Relaxed point defects in CuLiSiS3 (Cc)

Each is one defect in a periodic cell, named by the atoms that it adds and removes. Nearby atoms may have rearranged, and its site needn't be the most stable one. Unless it was free, the lattice is the bulk crystal's, which may come from another functional.

Li in place of one Si atom (Cu12Li13S36Si11, charge -2, atomic moments summing to 0.8 μB), relaxed in r2SCAN+rVV10:
72
Lattice="11.148 0 0.0405 5.574 -9.7457 0.0203 0.0607 0 -12.039" pbc="T T T"
Li 9.371 -4.239 -11.966
Li 3.75 -1.056 -12.013
Cu 7.455 -1.058 -11.956
Cu 7.472 -7.578 -11.917
Li 14.972 -7.527 -11.911
Cu 13.018 -4.33 -11.93
S 11.31 -1.08 -9.974
S 11.152 -7.461 -9.89
S 5.755 -4.188 -9.914
S 7.372 -7.476 -9.752
S 14.855 -7.583 -9.651
S 12.945 -4.413 -9.679
S 7.335 -1.054 -9.694
S 9.466 -4.374 -9.573
S 3.82 -1.283 -9.635
Li 5.557 -8.738 -9.064
Si 11.211 -5.401 -9.109
Si 5.646 -2.144 -9.15
Li 9.159 -8.714 -8.965
Cu 12.998 -8.557 -8.994
Li 3.808 -5.459 -8.986
Cu 7.534 -5.442 -8.997
Cu 1.816 -2.25 -8.978
Li 9.419 -2.047 -8.959
S 11.295 -5.559 -6.876
S 5.738 -2.293 -6.909
S 5.721 -8.791 -6.738
S 12.878 -8.641 -6.692
S 7.328 -5.387 -6.696
S 1.718 -2.138 -6.704
S 9.361 -8.474 -6.581
S 3.818 -5.216 -6.606
S 9.409 -1.969 -6.561
Si 11.178 -7.605 -6.1
Si 5.627 -4.334 -6.124
Li 9.36 -4.284 -6.052
Li 3.757 -1.076 -6.089
Li 14.963 -7.587 -6.041
Si 11.199 -0.995 -6.037
Cu 7.376 -7.524 -5.854
Cu 12.953 -4.277 -5.91
Cu 7.408 -1.036 -5.932
S 11.289 -7.481 -3.863
S 5.73 -4.21 -3.884
S 11.306 -1.003 -3.8
S 9.403 -4.548 -3.662
S 12.901 -4.41 -3.654
S 3.821 -1.306 -3.694
S 7.309 -1.105 -3.671
S 14.977 -7.804 -3.6
S 7.316 -7.607 -3.599
Li 9.325 -8.745 -3.066
Si 11.184 -5.442 -3.082
Si 5.612 -2.171 -3.104
Li 9.335 -2.231 -3.06
Si 5.618 -8.705 -3.045
Li 3.788 -5.504 -3.049
Cu 1.868 -2.243 -2.957
Cu 12.992 -8.69 -2.876
Cu 7.421 -5.419 -2.914
S 11.243 -5.55 -0.85
S 5.677 -2.274 -0.873
S 5.698 -8.845 -0.849
S 9.361 -8.509 -0.689
S 7.319 -5.354 -0.669
S 3.811 -5.22 -0.686
S 1.734 -2.193 -0.724
S 9.351 -1.995 -0.713
S 12.864 -8.62 -0.627
Si 11.129 -7.603 -0.078
Si 5.592 -4.335 -0.106
Si 11.158 -1.186 -0.008

Cu in place of one S atom (Cu13Li12S35Si12, charge +1), loosely relaxed in r2SCAN+rVV10:
72
Lattice="11.148 0 0.0405 5.574 -9.7457 0.0203 0.0607 0 -12.039" pbc="T T T"
Li 3.81 -1.15 -11.994
Li 14.898 -7.534 -11.949
Cu 12.956 -4.27 -11.924
Cu 7.424 -1.048 -11.874
Cu 7.342 -6.911 -10.309
S 11.448 -7.563 -9.851
S 11.388 -0.793 -9.924
S 9.273 -4.943 -9.793
S 5.588 -4.196 -9.805
S 12.729 -4.3 -9.681
S 15.064 -7.678 -9.589
S 3.816 -1.251 -9.617
S 7.356 -1.172 -9.628
Si 5.882 -8.382 -9.288
Li 9.439 -2.32 -9.177
Li 9.394 -8.669 -9.075
Si 11.165 -5.544 -9.074
Li 3.597 -5.408 -8.975
Cu 1.798 -2.148 -8.959
Si 5.602 -2.132 -9.028
Cu 13.178 -8.752 -8.875
Cu 7.363 -5.022 -8.699
S 5.835 -8.743 -6.993
S 11.268 -5.552 -6.863
S 5.71 -2.273 -6.803
S 9.423 -1.96 -6.75
S 9.388 -8.464 -6.692
S 1.781 -2.137 -6.706
S 12.918 -8.642 -6.629
S 3.808 -5.213 -6.593
S 7.352 -5.343 -6.544
Si 11.214 -1.045 -6.203
Si 11.187 -7.608 -6.095
Li 14.998 -7.562 -6.083
Si 5.589 -4.324 -6.023
Li 3.764 -1.007 -5.993
Cu 7.436 -7.54 -5.9
Cu 12.936 -4.286 -5.913
Li 9.378 -4.194 -5.861
Cu 7.459 -1.071 -5.905
S 11.239 -7.501 -3.862
S 11.244 -0.978 -3.944
S 5.709 -4.259 -3.788
S 14.933 -7.77 -3.675
S 12.828 -4.377 -3.661
S 7.309 -7.666 -3.638
S 3.822 -1.317 -3.617
S 7.337 -1.164 -3.642
S 9.323 -4.57 -3.478
Si 5.542 -8.709 -3.169
Si 11.154 -5.465 -3.066
Si 5.617 -2.203 -3.066
Li 3.697 -5.477 -3.022
Cu 1.786 -2.196 -2.989
Li 9.328 -8.788 -2.919
Cu 12.975 -8.725 -2.931
Li 9.35 -2.234 -2.898
Cu 7.39 -5.601 -2.705
S 5.573 -8.813 -0.941
S 11.286 -5.611 -0.842
S 5.722 -2.319 -0.821
S 12.877 -8.689 -0.667
Cu 7.428 -7.559 -0.686
S 1.726 -2.134 -0.731
S 3.734 -5.228 -0.616
S 9.382 -8.574 -0.486
S 9.372 -2 -0.496
S 7.268 -5.379 -0.412
Li 9.408 -4.307 -0.079
Si 11.203 -7.629 -0.034
Si 5.481 -4.32 -0.009
Si 11.189 -1.086 -0.049

Cu in place of one S atom (Cu13Li12S35Si12, charge -3), loosely relaxed in r2SCAN+rVV10:
72
Lattice="11.148 0 0.0405 5.574 -9.7457 0.0203 0.0607 0 -12.039" pbc="T T T"
Li 9.407 -4.283 -11.964
Li 3.731 -0.995 -12.01
Cu 12.997 -4.336 -11.886
Cu 7.417 -1.034 -11.921
S 11.241 -7.476 -9.879
S 7.294 -7.437 -9.949
S 5.685 -4.13 -9.917
S 11.28 -0.859 -9.887
S 14.969 -7.662 -9.806
S 7.322 -1.065 -9.665
S 9.463 -4.437 -9.6
S 12.918 -4.342 -9.64
S 3.769 -1.198 -9.634
Si 5.578 -2.071 -9.121
Si 5.639 -8.441 -9.019
Li 3.747 -5.473 -9.004
Cu 7.445 -5.395 -9.006
Si 11.222 -5.422 -9.033
Li 9.106 -8.572 -8.946
Cu 13.05 -8.579 -8.906
Cu 1.759 -2.14 -8.857
Li 9.407 -2.128 -8.831
Cu 6.434 -8.99 -6.999
S 11.309 -5.802 -6.923
S 5.61 -2.157 -6.882
S 7.326 -5.162 -6.751
S 13.509 -8.617 -6.696
S 8.61 -8.538 -6.69
S 3.872 -5.293 -6.613
S 1.613 -2.314 -6.606
S 9.382 -2.144 -6.45
Si 11.444 -8.181 -6.392
Li 4.44 -7.692 -6.076
Si 5.582 -4.22 -6.133
Li 3.491 -0.976 -6.1
Li 9.527 -4.433 -5.991
Cu 7.445 -1.01 -6.018
Si 11.123 -0.997 -5.955
Cu 12.924 -4.493 -5.938
Cu 7.4 -7.043 -5.631
S 11.25 -7.515 -3.929
S 5.673 -4.162 -3.901
S 3.736 -1.293 -3.661
S 7.257 -1.089 -3.702
S 11.22 -1.117 -3.656
S 14.957 -7.86 -3.637
S 9.414 -4.58 -3.602
S 12.883 -4.454 -3.649
S 7.224 -7.64 -3.516
Li 9.337 -8.696 -3.127
Si 11.194 -5.562 -3.091
Li 3.766 -5.54 -3.099
Si 5.553 -2.117 -3.118
Si 5.547 -8.805 -3.042
Cu 7.386 -5.402 -2.994
Li 9.23 -2.279 -2.986
Cu 12.921 -8.664 -2.906
Cu 1.838 -2.318 -2.872
S 5.64 -2.217 -0.872
S 5.67 -8.83 -0.844
S 11.259 -5.557 -0.82
S 9.379 -8.475 -0.7
S 3.788 -5.169 -0.71
S 7.292 -5.249 -0.72
S 12.878 -8.624 -0.642
S 1.701 -2.164 -0.623
S 9.327 -2.001 -0.601
Si 11.153 -7.593 -0.063
Cu 7.393 -7.462 -0.119
Li 14.914 -7.492 -0.075
Si 5.559 -4.266 -0.108
Si 11.124 -1.118 0.009

Cu in place of one Si atom (Cu13Li12S36Si11, charge -3), relaxed in r2SCAN+rVV10:
72
Lattice="11.148 0 0.0405 5.574 -9.7457 0.0203 0.0607 0 -12.039" pbc="T T T"
Li 3.749 -1.017 -12.006
Cu 7.453 -1.048 -11.953
Cu 7.466 -7.531 -11.889
Li 14.988 -7.544 -11.851
Cu 13.027 -4.321 -11.918
Li 9.371 -4.245 -11.947
S 11.328 -0.988 -9.96
S 11.164 -7.429 -9.921
S 5.749 -4.229 -9.91
S 7.456 -7.551 -9.69
S 12.949 -4.392 -9.666
S 7.326 -1.066 -9.692
S 14.793 -7.664 -9.618
S 9.458 -4.356 -9.564
S 3.832 -1.291 -9.634
Si 5.648 -2.176 -9.161
Cu 5.577 -8.601 -9.108
Si 11.202 -5.385 -9.133
Li 9.252 -8.702 -8.992
Cu 12.913 -8.607 -8.959
Li 3.783 -5.537 -9.003
Cu 7.504 -5.459 -8.982
Cu 1.809 -2.214 -8.988
Li 9.451 -2.01 -8.977
S 11.293 -5.569 -6.886
S 5.734 -2.309 -6.911
S 5.713 -8.802 -6.816
S 12.867 -8.655 -6.682
S 7.322 -5.4 -6.697
S 1.715 -2.136 -6.705
S 9.355 -8.478 -6.584
S 3.812 -5.227 -6.609
S 9.408 -1.982 -6.562
Si 11.172 -7.615 -6.105
Li 14.972 -7.61 -6.075
Si 5.626 -4.349 -6.128
Li 9.357 -4.298 -6.064
Li 3.756 -1.076 -6.1
Si 11.192 -0.985 -6.05
Cu 7.345 -7.553 -5.873
Cu 12.947 -4.279 -5.923
Cu 7.407 -1.053 -5.937
S 11.286 -7.469 -3.863
S 5.717 -4.214 -3.878
S 11.299 -0.998 -3.8
S 9.399 -4.543 -3.66
S 12.897 -4.4 -3.66
S 3.82 -1.306 -3.695
S 7.304 -1.112 -3.67
S 14.983 -7.81 -3.619
S 7.311 -7.612 -3.617
Li 9.327 -8.736 -3.064
Si 11.183 -5.433 -3.077
Si 5.607 -2.177 -3.095
Si 5.618 -8.706 -3.026
Li 3.775 -5.514 -3.042
Li 9.338 -2.223 -3.039
Cu 12.991 -8.685 -2.889
Cu 7.412 -5.427 -2.911
Cu 1.86 -2.233 -2.949
S 11.255 -5.538 -0.852
S 5.672 -2.276 -0.866
S 5.719 -8.824 -0.839
S 9.374 -8.481 -0.709
S 7.32 -5.361 -0.666
S 3.812 -5.236 -0.679
S 1.743 -2.182 -0.714
S 9.36 -1.993 -0.693
S 12.887 -8.611 -0.639
Si 11.142 -7.601 -0.089
Si 5.592 -4.345 -0.093
Si 11.167 -1.164 0.012

Cu in place of one Si atom (Cu13Li12S36Si11, charge -2, atomic moments summing to 0.8 μB), relaxed in r2SCAN+rVV10:
72
Lattice="11.148 0 0.0405 5.574 -9.7457 0.0203 0.0607 0 -12.039" pbc="T T T"
Li 9.379 -4.243 -11.976
Li 3.755 -1.036 -12.013
Cu 7.45 -1.049 -11.952
Cu 7.47 -7.542 -11.92
Li 14.996 -7.533 -11.929
Cu 13.025 -4.326 -11.922
S 11.275 -1.081 -9.952
S 11.207 -7.466 -9.889
S 5.745 -4.18 -9.912
S 14.927 -7.631 -9.654
S 7.3 -7.495 -9.734
S 12.956 -4.414 -9.67
S 7.336 -1.059 -9.691
S 9.455 -4.423 -9.594
S 3.815 -1.258 -9.633
Si 5.636 -2.134 -9.152
Cu 5.597 -8.73 -9.071
Si 11.215 -5.409 -9.115
Li 9.165 -8.663 -9.011
Cu 13.039 -8.579 -8.987
Li 3.82 -5.484 -8.989
Cu 7.487 -5.433 -8.981
Cu 1.816 -2.238 -8.982
Li 9.395 -2.1 -8.958
S 11.298 -5.557 -6.879
S 5.727 -2.291 -6.91
S 5.708 -8.805 -6.769
S 12.885 -8.637 -6.692
S 7.322 -5.388 -6.692
S 1.72 -2.139 -6.705
S 9.36 -8.464 -6.608
S 3.815 -5.222 -6.61
S 9.403 -1.984 -6.56
Si 11.178 -7.605 -6.109
Si 5.623 -4.335 -6.126
Li 3.754 -1.06 -6.088
Li 14.964 -7.585 -6.023
Li 9.357 -4.298 -6.048
Si 11.192 -1.015 -6.039
Cu 7.363 -7.537 -5.869
Cu 12.954 -4.279 -5.91
Cu 7.401 -1.035 -5.939
S 11.285 -7.478 -3.868
S 5.722 -4.207 -3.885
S 11.301 -1.006 -3.801
S 9.402 -4.549 -3.656
S 12.901 -4.404 -3.652
S 3.815 -1.298 -3.688
S 7.303 -1.105 -3.675
S 14.981 -7.807 -3.596
S 7.314 -7.614 -3.612
Si 11.186 -5.44 -3.08
Si 5.606 -2.168 -3.102
Li 9.329 -2.23 -3.054
Si 5.62 -8.71 -3.039
Li 9.325 -8.737 -3.043
Li 3.785 -5.505 -3.042
Cu 12.987 -8.689 -2.884
Cu 7.413 -5.425 -2.917
Cu 1.863 -2.24 -2.94
S 5.673 -2.267 -0.872
S 5.713 -8.837 -0.844
S 11.255 -5.546 -0.848
S 9.365 -8.488 -0.671
S 7.319 -5.348 -0.67
S 3.814 -5.221 -0.678
S 1.733 -2.182 -0.703
S 9.347 -1.992 -0.705
S 12.879 -8.615 -0.633
Si 11.144 -7.6 -0.078
Si 5.593 -4.327 -0.101
Si 11.15 -1.171 -0.009

Si in place of one S atom (Cu12Li12S35Si13, charge -2), relaxed in r2SCAN+rVV10:
72
Lattice="11.148 0 0.0405 5.574 -9.7457 0.0203 0.0607 0 -12.039" pbc="T T T"
Cu 7.425 -7.509 -12
Cu 12.993 -4.311 -11.904
Cu 7.44 -1.067 -11.929
S 14.973 -7.778 -9.858
S 11.253 -7.494 -9.877
S 5.718 -4.2 -9.897
S 11.304 -0.954 -9.92
S 7.296 -7.566 -9.78
S 12.935 -4.398 -9.657
S 3.823 -1.264 -9.658
S 7.348 -1.109 -9.676
S 9.432 -4.51 -9.637
Si 11.212 -5.438 -9.109
Si 5.626 -2.148 -9.121
Li 9.199 -8.688 -8.961
Si 5.583 -8.615 -9.021
Cu 13.071 -8.634 -8.956
Li 3.781 -5.588 -9.026
Cu 7.434 -5.464 -8.933
Cu 1.815 -2.204 -8.948
Li 9.396 -2.191 -8.933
S 11.318 -5.587 -6.885
S 5.691 -2.256 -6.895
Si 5.619 -8.591 -6.776
S 12.954 -8.637 -6.685
S 7.38 -5.316 -6.674
S 3.838 -5.191 -6.654
S 1.694 -2.21 -6.697
S 9.374 -8.461 -6.588
S 9.389 -2.121 -6.567
Si 11.149 -0.982 -6.172
Si 11.214 -7.641 -6.129
Si 5.642 -4.313 -6.136
Li 3.653 -1.055 -6.08
Li 9.42 -4.355 -5.965
Cu 7.454 -1.065 -5.987
Cu 7.386 -7.511 -5.907
Cu 12.967 -4.325 -5.898
Li 14.805 -7.449 -5.805
S 11.299 -7.481 -3.876
S 5.723 -4.199 -3.893
S 11.277 -0.976 -3.851
S 3.804 -1.292 -3.665
S 7.311 -1.112 -3.704
S 7.338 -7.588 -3.624
S 9.41 -4.54 -3.594
S 12.901 -4.388 -3.642
S 14.968 -7.741 -3.455
Si 5.638 -8.704 -3.109
Si 11.199 -5.451 -3.075
Si 5.608 -2.158 -3.117
Li 9.332 -8.724 -3.044
Li 3.793 -5.43 -3.016
Li 9.352 -2.201 -3.042
Cu 12.97 -8.723 -2.89
Cu 7.403 -5.421 -2.913
Cu 1.813 -2.207 -2.944
S 5.732 -8.827 -0.884
S 5.679 -2.262 -0.876
S 11.272 -5.566 -0.84
S 9.348 -8.478 -0.654
S 7.305 -5.328 -0.663
S 3.792 -5.182 -0.655
S 1.72 -2.168 -0.687
S 9.356 -1.982 -0.657
S 12.843 -8.657 -0.636
Si 11.136 -7.612 -0.064
Li 14.927 -7.542 -0.149
Si 5.582 -4.305 -0.085
Li 9.343 -4.266 0.028
Si 11.155 -1.109 -0.049
Li 3.71 -1.034 0.004

Si in place of one S atom (Cu12Li12S35Si13, charge -1, atomic moments summing to 0.5 μB), loosely relaxed in r2SCAN+rVV10:
72
Lattice="11.148 0 0.0405 5.574 -9.7457 0.0203 0.0607 0 -12.039" pbc="T T T"
Cu 7.436 -7.518 -11.996
Cu 12.995 -4.312 -11.911
Cu 7.434 -1.061 -11.933
S 11.27 -7.481 -9.881
S 5.721 -4.2 -9.9
S 11.296 -0.966 -9.93
S 14.955 -7.768 -9.796
S 7.315 -7.583 -9.768
S 12.926 -4.38 -9.662
S 3.819 -1.264 -9.659
S 7.342 -1.113 -9.681
S 9.423 -4.514 -9.643
Si 5.588 -8.638 -9.118
Li 3.781 -5.539 -9.052
Si 11.209 -5.428 -9.115
Si 5.62 -2.151 -9.124
Li 9.26 -8.692 -8.993
Li 9.377 -2.204 -8.955
Cu 13.036 -8.661 -8.946
Cu 7.434 -5.46 -8.947
Cu 1.819 -2.197 -8.949
S 11.314 -5.565 -6.882
S 5.678 -2.248 -6.892
Si 5.758 -8.652 -6.834
S 12.93 -8.627 -6.678
S 7.374 -5.283 -6.689
S 3.839 -5.186 -6.678
S 1.698 -2.177 -6.692
S 9.358 -8.44 -6.603
S 9.352 -2.082 -6.575
Si 11.196 -7.606 -6.11
Si 5.632 -4.295 -6.125
Si 11.126 -1.053 -6.104
Li 3.684 -1.04 -6.059
Li 9.415 -4.327 -5.968
Cu 7.407 -1.046 -5.957
Cu 7.382 -7.431 -5.878
Cu 12.977 -4.312 -5.906
Li 14.823 -7.41 -5.831
S 11.296 -7.483 -3.872
S 5.715 -4.208 -3.89
S 11.267 -1.007 -3.82
S 12.907 -4.398 -3.651
S 3.802 -1.295 -3.663
S 7.307 -1.116 -3.687
S 7.344 -7.609 -3.609
S 9.404 -4.547 -3.604
S 14.978 -7.769 -3.508
Si 5.638 -8.714 -3.097
Si 11.198 -5.445 -3.078
Si 5.602 -2.164 -3.109
Li 9.346 -8.739 -3.015
Li 3.79 -5.454 -3.006
Li 9.324 -2.225 -3.017
Cu 12.977 -8.719 -2.892
Cu 7.402 -5.429 -2.911
Cu 1.83 -2.229 -2.941
S 5.724 -8.825 -0.881
S 5.681 -2.273 -0.875
S 11.272 -5.562 -0.847
S 7.302 -5.346 -0.66
S 1.722 -2.167 -0.689
S 12.856 -8.65 -0.639
S 9.358 -8.484 -0.639
S 3.79 -5.199 -0.647
S 9.351 -1.987 -0.648
Si 11.147 -7.606 -0.07
Li 14.921 -7.543 -0.107
Si 5.581 -4.316 -0.087
Si 11.154 -1.117 -0.069
Li 9.339 -4.275 0.02
Li 3.719 -1.041 0.001

Si in place of one Li atom (Cu12Li11S36Si13, charge +3), relaxed in r2SCAN+rVV10:
72
Lattice="11.148 0 0.0405 5.574 -9.7457 0.0203 0.0607 0 -12.039" pbc="T T T"
Cu 7.463 -7.599 -11.973
Cu 7.393 -1.107 -11.98
Li 3.812 -1.031 -11.997
Si 14.964 -7.598 -11.939
Cu 12.94 -4.238 -11.92
S 11.335 -7.439 -9.878
S 5.752 -4.259 -9.863
S 14.984 -7.816 -9.777
S 11.252 -1.036 -9.84
S 7.385 -7.629 -9.724
S 9.416 -4.54 -9.657
S 12.93 -4.335 -9.679
S 3.827 -1.295 -9.65
S 7.329 -1.132 -9.726
Si 5.758 -8.749 -9.139
Si 11.221 -5.379 -9.078
Si 5.62 -2.168 -9.096
Li 9.396 -8.751 -8.972
Li 3.754 -5.405 -8.993
Cu 12.96 -8.731 -8.93
Cu 7.465 -5.474 -8.901
Li 9.27 -2.277 -8.934
Cu 1.853 -2.195 -8.924
S 5.675 -8.752 -6.951
S 11.323 -5.516 -6.869
S 5.733 -2.283 -6.885
S 12.92 -8.624 -6.692
S 7.331 -5.389 -6.662
S 3.798 -5.198 -6.656
S 1.74 -2.091 -6.687
S 9.391 -8.454 -6.614
S 9.342 -1.967 -6.592
Si 11.199 -7.568 -6.116
Si 5.612 -4.334 -6.126
Si 11.147 -1.084 -6.118
Li 14.894 -7.482 -6.012
Li 9.362 -4.288 -6.014
Li 3.787 -1.022 -6.013
Cu 7.378 -7.543 -5.924
Cu 12.972 -4.244 -5.895
Cu 7.369 -1.003 -5.883
S 11.315 -7.447 -3.878
S 5.704 -4.211 -3.891
S 11.238 -0.915 -3.875
S 7.307 -7.598 -3.653
S 14.915 -7.704 -3.644
S 9.376 -4.535 -3.636
S 12.878 -4.298 -3.639
S 3.785 -1.268 -3.625
S 7.286 -1.099 -3.622
Si 5.559 -8.607 -3.248
Li 9.366 -8.703 -3.071
Li 3.724 -5.415 -3.111
Si 11.184 -5.4 -3.135
Si 5.57 -2.18 -3.124
Li 9.316 -2.231 -3.072
Cu 13.01 -8.689 -2.907
Cu 7.397 -5.434 -2.946
Cu 1.786 -2.137 -2.943
S 11.301 -5.508 -0.876
S 5.589 -2.412 -0.859
S 5.534 -8.706 -0.798
S 9.493 -8.496 -0.661
S 7.35 -5.445 -0.687
S 1.696 -2.042 -0.691
S 9.316 -1.991 -0.663
S 13.04 -8.573 -0.623
S 3.79 -5.49 -0.547
Si 11.167 -7.468 -0.018
Si 5.703 -4.412 -0.001
Li 9.345 -4.291 0.016
Si 11.077 -1.154 -0.003

Si in place of one Li atom (Cu12Li11S36Si13, charge +2, atomic moments summing to 0.6 μB), loosely relaxed in r2SCAN+rVV10:
72
Lattice="11.148 0 0.0405 5.574 -9.7457 0.0203 0.0607 0 -12.039" pbc="T T T"
Cu 7.43 -1.054 -11.971
Cu 7.504 -7.571 -11.945
Cu 12.926 -4.299 -11.879
S 11.287 -7.444 -9.86
S 5.731 -4.229 -9.871
S 11.289 -1.007 -9.897
S 14.959 -7.783 -9.787
S 7.352 -7.595 -9.707
S 9.4 -4.524 -9.663
S 3.83 -1.282 -9.666
S 7.336 -1.116 -9.71
S 12.906 -4.352 -9.64
Si 5.698 -8.718 -9.178
Si 11.189 -5.389 -9.068
Si 5.622 -2.154 -9.103
Li 9.349 -8.742 -8.983
Li 3.753 -5.43 -8.987
Li 9.318 -2.245 -8.979
Cu 12.969 -8.699 -8.929
Cu 7.44 -5.44 -8.914
Cu 1.853 -2.188 -8.944
S 5.657 -8.759 -6.965
S 11.291 -5.519 -6.856
S 5.723 -2.278 -6.887
S 12.932 -8.599 -6.68
S 7.33 -5.374 -6.673
S 1.749 -2.1 -6.703
S 9.393 -8.464 -6.626
S 3.805 -5.224 -6.634
S 9.358 -1.971 -6.621
Si 11.192 -7.573 -6.104
Si 5.61 -4.33 -6.121
Si 11.16 -1.082 -6.131
Cu 7.362 -7.545 -5.978
Li 9.348 -4.278 -5.996
Li 3.781 -1.025 -6.015
Li 14.912 -7.5 -5.878
Cu 12.967 -4.257 -5.907
Cu 7.383 -0.998 -5.911
S 11.306 -7.462 -3.867
S 5.705 -4.204 -3.888
S 11.265 -0.954 -3.895
S 7.321 -7.605 -3.717
S 9.371 -4.539 -3.621
S 12.881 -4.347 -3.649
S 3.796 -1.27 -3.632
S 7.3 -1.094 -3.647
S 14.974 -7.743 -3.482
Si 5.641 -8.676 -3.142
Li 9.343 -8.701 -3.055
Si 11.175 -5.416 -3.113
Si 5.589 -2.168 -3.124
Li 9.326 -2.226 -3.059
Li 3.745 -5.418 -3.043
Cu 1.808 -2.184 -2.959
Cu 12.994 -8.7 -2.87
Cu 7.387 -5.458 -2.942
S 5.857 -8.873 -0.887
S 11.24 -5.516 -0.856
S 5.652 -2.348 -0.865
S 7.273 -5.435 -0.684
S 1.753 -2.186 -0.7
S 9.356 -1.959 -0.668
S 12.915 -8.557 -0.594
S 9.426 -8.506 -0.648
S 3.713 -5.298 -0.539
Si 11.18 -1.172 -0.083
Si 11.106 -7.493 -0.011
Si 14.894 -7.549 -0.005
Si 5.63 -4.363 -0.023
Li 9.283 -4.27 -0.005
Li 3.746 -1.055 0.013

Si in place of one Cu atom (Cu11Li12S36Si13, charge +3), loosely relaxed in r2SCAN+rVV10:
72
Lattice="11.148 0 0.0405 5.574 -9.7457 0.0203 0.0607 0 -12.039" pbc="T T T"
Si 7.415 -7.519 -11.933
Cu 12.979 -4.282 -11.891
Cu 7.402 -1.06 -11.853
S 11.289 -7.455 -9.851
S 5.7 -4.265 -9.873
S 7.323 -7.594 -9.784
S 11.352 -1.025 -9.824
S 14.948 -7.807 -9.728
S 9.423 -4.524 -9.746
S 3.862 -1.302 -9.731
S 12.929 -4.367 -9.649
S 7.366 -1.147 -9.636
Si 5.514 -8.745 -9.143
Si 11.203 -5.384 -9.081
Si 5.635 -2.179 -9.096
Li 9.433 -8.809 -8.952
Li 3.734 -5.525 -8.967
Cu 7.482 -5.399 -8.964
Cu 12.989 -8.71 -8.907
Li 9.341 -2.279 -8.947
Cu 1.935 -2.221 -8.91
S 5.755 -8.758 -6.967
S 11.265 -5.504 -6.87
S 5.713 -2.299 -6.879
S 12.916 -8.603 -6.661
S 7.368 -5.352 -6.724
S 1.82 -2.115 -6.673
S 9.407 -8.503 -6.621
S 3.819 -5.261 -6.611
S 9.415 -1.942 -6.605
Si 11.192 -7.558 -6.114
Si 5.62 -4.354 -6.132
Si 11.234 -1.085 -6.128
Cu 7.439 -7.498 -6.032
Li 14.927 -7.548 -5.914
Cu 12.971 -4.284 -5.918
Li 9.351 -4.241 -5.932
Li 3.823 -1.04 -5.908
Cu 7.386 -1.02 -5.942
S 11.275 -7.421 -3.883
S 5.734 -4.245 -3.895
S 11.342 -0.912 -3.882
S 7.35 -7.579 -3.758
S 12.87 -4.323 -3.658
S 7.336 -1.127 -3.683
S 14.94 -7.765 -3.48
S 9.366 -4.47 -3.538
S 3.848 -1.293 -3.51
Si 5.641 -8.612 -3.239
Li 9.347 -8.712 -3.137
Li 3.74 -5.404 -3.077
Si 11.176 -5.387 -3.102
Si 5.659 -2.217 -3.109
Li 9.393 -2.14 -3.057
Cu 12.922 -8.722 -2.935
Cu 7.431 -5.492 -2.936
Cu 1.824 -2.191 -2.922
S 5.847 -2.452 -0.865
S 5.748 -8.705 -0.79
S 11.234 -5.49 -0.841
S 12.557 -8.735 -0.701
S 7.266 -5.514 -0.651
S 3.718 -5.275 -0.656
S 1.739 -2.127 -0.669
S 9.374 -1.724 -0.68
S 9.181 -8.391 -0.589
Li 14.649 -7.64 -0.098
Li 9.384 -4.081 -0.066
Li 3.856 -1.154 -0.077
Si 11.099 -7.454 0.014
Si 5.45 -4.395 -0.009
Si 11.212 -1.106 0.021

Si in place of one Cu atom (Cu11Li12S36Si13, charge +2, atomic moments summing to 0.6 μB), loosely relaxed in r2SCAN+rVV10:
72
Lattice="11.148 0 0.0405 5.574 -9.7457 0.0203 0.0607 0 -12.039" pbc="T T T"
Cu 13.009 -4.274 -11.91
Cu 7.398 -1.06 -11.873
Si 7.377 -7.543 -11.725
S 11.357 -7.434 -9.851
S 5.738 -4.23 -9.86
S 11.421 -0.912 -9.922
S 15.059 -7.741 -9.72
S 9.463 -4.49 -9.715
S 12.952 -4.342 -9.661
S 3.89 -1.276 -9.743
S 7.386 -1.114 -9.644
S 7.474 -7.496 -9.521
Si 5.642 -8.666 -9.121
Si 11.237 -5.37 -9.08
Si 5.659 -2.15 -9.099
Li 9.432 -2.198 -9.053
Li 3.772 -5.469 -8.989
Cu 1.931 -2.175 -8.971
Li 9.514 -8.8 -8.937
Cu 13.091 -8.669 -8.926
Cu 7.52 -5.277 -8.87
S 5.746 -8.772 -6.937
S 11.269 -5.514 -6.867
S 5.704 -2.276 -6.873
S 12.906 -8.608 -6.675
S 1.796 -2.118 -6.729
S 9.392 -1.961 -6.693
S 9.397 -8.5 -6.611
S 7.368 -5.332 -6.643
S 3.82 -5.223 -6.635
Si 11.199 -1.11 -6.159
Si 11.184 -7.571 -6.106
Si 5.613 -4.33 -6.105
Cu 7.418 -7.508 -5.994
Li 14.922 -7.526 -6.015
Cu 12.963 -4.271 -5.929
Li 9.364 -4.224 -5.917
Li 3.783 -1.04 -5.911
Cu 7.401 -1.026 -5.945
S 11.228 -7.455 -3.872
S 5.695 -4.249 -3.865
S 11.266 -0.989 -3.941
S 7.252 -7.644 -3.739
S 12.85 -4.356 -3.673
S 7.318 -1.141 -3.686
S 14.874 -7.772 -3.643
S 9.327 -4.53 -3.528
S 3.828 -1.277 -3.514
Si 5.52 -8.7 -3.239
Li 3.712 -5.463 -3.057
Si 11.156 -5.418 -3.099
Si 5.634 -2.216 -3.098
Li 9.26 -8.693 -3.035
Cu 1.797 -2.209 -2.968
Li 9.336 -2.201 -3.006
Cu 12.914 -8.723 -2.946
Cu 7.374 -5.557 -2.887
S 5.601 -8.804 -1.014
S 5.805 -2.431 -0.858
S 11.275 -5.513 -0.847
S 12.621 -8.729 -0.702
S 1.717 -2.132 -0.713
S 7.288 -5.521 -0.593
S 3.753 -5.287 -0.635
S 9.336 -1.904 -0.619
S 9.187 -8.36 -0.5
Li 14.71 -7.658 -0.095
Li 3.81 -1.113 -0.1
Si 11.163 -1.086 -0.102
Si 11.125 -7.481 0.01
Si 5.498 -4.398 -0.01
Li 9.386 -4.213 -0.045
